Relaxed crystal structures

Co2Pt3Ga (Cmmm), relaxed in r2SCAN:
{"group": "Cmmm", "cell": {"a": 3.793, "b": 11.925, "c": 3.672}, "sites": [["Ga", "2a", 0, 0, 0], ["Co", "4i", 0, 0.3225, 0], ["Pt", "2c", 0.5, 0, 0.5], ["Pt", "4j", 0, 0.1665, 0.5]]}
